Relaxed crystal structures

ScMoO4 (Pbcn), relaxed in r2SCAN+U:
{"group": "Pbcn", "cell": {"a": 4.747, "b": 5.75, "c": 10.144}, "sites": [["Sc", "4a", 0, 0, 0], ["Mo", "4c", 0, 0.3385, 0.25], ["O", "8d", 0.2041, 0.281, 0.0925], ["O", "8d", 0.2389, 0.0553, 0.3263]]}

Bi3FeMo2O12 (C2/c), relaxed in r2SCAN+U:
{"group": "C2/c", "cell": {"a": 16.95, "b": 11.656, "c": 5.283, "beta": 107.41}, "sites": [["Bi", "4e", 0, 0.1537, 0.25], ["Bi", "8f", 0.1515, 0.3873, 0.4071], ["Fe", "4e", 0, 0.6198, 0.25], ["Mo", "8f", 0.1684, 0.1275, 0.924], ["O", "8f", 0.0497, 0.2953, 0.5277], ["O", "8f", 0.0876, 0.4583, 0.0056], ["O", "8f", 0.092, 0.0464, 0.6963], ["O", "8f", 0.1153, 0.2089, 0.1178], ["O", "8f", 0.2171, 0.2123, 0.74], ["O", "8f", 0.2464, 0.0415, 0.1423]]}
